Relaxed surfaces of SrGeSe2 (P21/c)

Miller indices refer to the conventional cell with roughly a = 6.1 Å, b = 12.0 Å, c = 6.0 Å, beta = 95.0°. A slab's termination, or an adsorbate's site, needn't be the most stable one. Unless it was free, the lattice is the bulk crystal's, which may come from another functional.

A (010) slab (4 Ge, 8 Se and 4 Sr atoms), relaxed in r2SCAN+rVV10:
16
Lattice="6.0421 0 0 0.3998 6.1349 0 0 0 24.4826" pbc="T T F"
Se 3.865 4.5 7.638
Sr 3.323 1.45 7.741
Ge 0.321 4.481 7.913
Se 0.28 0.93 8.006
Se 0.491 3.99 10.424
Ge 0.18 1.444 10.527
Se 3.668 1.439 10.745
Sr 3.537 4.535 10.711
Se 2.774 4.696 13.737
Sr 2.904 1.6 13.771
Ge 6.262 4.691 13.955
Se 5.95 2.145 14.058
Se 6.162 5.205 16.477
Ge 6.121 1.654 16.57
Sr 3.119 4.685 16.741
Se 2.577 1.634 16.845
